Relaxed structures: Im-3m Li(100) on F-43m AlP(100)

5 cells of Li(100) on 4 of AlP(100), with [012] along [01-1]; the film is strained by −0.5% and −0.5% in the plane and +1.0% along its normal. The learned potential PET-MAD placed the film on the substrate, for up to three pairs of terminations. DFT then relaxed up to 6 Å on each side of the interface, with the rest of the substrate held and the rest of the film rigid, and the same atoms of each slab alone.

The strained slab of Im-3m Li(100) alone (Li35), relaxed in r2SCAN+rVV10:
35
Lattice="0 7.7267 0 -7.7267 0 0 0 0 24" pbc="T T F"
Li -3.452 1.007 6.484
Li -0.361 2.553 6.484
Li -4.997 4.098 6.484
Li -1.906 5.643 6.484
Li -6.542 7.189 6.484
Li -1.133 0.233 8.478
Li -5.769 1.778 8.478
Li -2.678 3.323 8.478
Li -7.314 4.869 8.478
Li -4.224 6.414 8.478
Li -3.45 1.003 10.323
Li -0.36 2.549 10.323
Li -4.996 4.094 10.323
Li -1.905 5.639 10.323
Li -6.541 7.185 10.323
Li -1.131 0.229 12.001
Li -5.767 1.774 12.001
Li -2.677 3.32 12.001
Li -7.313 4.865 12.001
Li -4.222 6.41 12.001
Li -3.451 1.005 13.702
Li -0.361 2.55 13.702
Li -4.997 4.096 13.702
Li -1.906 5.641 13.702
Li -6.542 7.186 13.702
Li -1.134 0.238 15.4
Li -5.77 1.784 15.4
Li -2.679 3.329 15.4
Li -7.315 4.874 15.4
Li -4.225 6.42 15.4
Li -3.456 1.013 17.265
Li -0.365 2.558 17.265
Li -5.001 4.104 17.265
Li -1.91 5.649 17.265
Li -6.546 7.194 17.265

The interface (Al28Li35P28), relaxed in r2SCAN+rVV10:
91
Lattice="0 7.7267 0 -7.7267 0 0 0 0 43.2" pbc="T T F"
P -1.93 3.85 6.659
P -5.793 7.714 6.659
Al -4.359 0.002 8.355
Al -3.37 3.862 8.351
Al -0.495 3.865 8.355
Al -7.234 7.725 8.351
P -7.725 1.931 9.623
P -3.867 1.934 9.626
P -3.861 5.794 9.623
P -0.004 5.797 9.626
Al -1.93 1.899 11.002
Al -5.795 1.963 11.007
Al -5.793 5.763 11.002
Al -1.932 5.826 11.007
P -1.931 3.861 12.343
P -5.794 7.724 12.343
P -1.932 0 12.382
P -5.795 3.864 12.382
Al -3.863 0 13.723
Al 0 0 13.723
Al -3.863 3.863 13.723
Al 0 3.863 13.723
P -3.863 1.932 15.089
P 0 1.932 15.089
P -3.863 5.795 15.089
P 0 5.795 15.089
Al -5.795 1.932 16.455
Al -1.932 1.932 16.455
Al -5.795 5.795 16.455
Al -1.932 5.795 16.455
P -5.795 0 17.821
P -1.932 0 17.821
P -5.795 3.863 17.821
P -1.932 3.863 17.821
Al -3.863 0 19.187
Al 0 0 19.187
Al -3.863 3.863 19.187
Al 0 3.863 19.187
P -3.852 1.932 20.533
P -7.724 1.935 20.57
P -3.868 5.79 20.575
P -0.016 5.796 20.579
Al -5.773 1.936 21.907
Al -1.94 1.934 21.925
Al -5.805 5.795 21.933
Al -1.945 5.772 21.96
P -5.712 0.031 23.317
P -2 0.019 23.318
P -5.759 3.84 23.315
P -2.002 3.816 23.367
Al -7.718 0.391 24.479
Al -7.715 3.47 24.598
Al -3.85 0.296 24.905
Al -3.918 3.738 24.916
Li -6.023 5.789 24.995
Li -1.615 5.779 24.992
P -3.801 5.878 25.994
P -0.051 1.802 26.31
Li -2.587 2.108 26.53
Li -5.276 1.971 26.606
Li -7.534 4.007 27.277
Li -7.489 7.168 27.449
Li -4.915 4.596 27.651
Li -3.894 7.511 27.74
Li -2.328 5.132 27.852
Li -1.062 1.913 28.632
Li -6.199 1.553 29.649
Li -3.505 2.941 29.766
Li -0.291 4.649 29.967
Li -5.173 6.141 30.036
Li -2.015 7.423 30.032
Li -4.252 0.693 31.661
Li -1.162 2.239 31.661
Li -5.798 3.784 31.661
Li -2.707 5.329 31.661
Li -7.343 6.875 31.661
Li -6.573 1.469 33.362
Li -3.482 3.015 33.362
Li -0.391 4.56 33.362
Li -5.027 6.105 33.362
Li -1.937 7.651 33.362
Li -4.255 0.703 35.06
Li -1.164 2.248 35.06
Li -5.8 3.793 35.06
Li -2.71 5.339 35.06
Li -7.346 6.884 35.06
Li -6.577 1.477 36.926
Li -3.486 3.022 36.926
Li -0.395 4.568 36.926
Li -5.031 6.113 36.926
Li -1.941 7.658 36.926
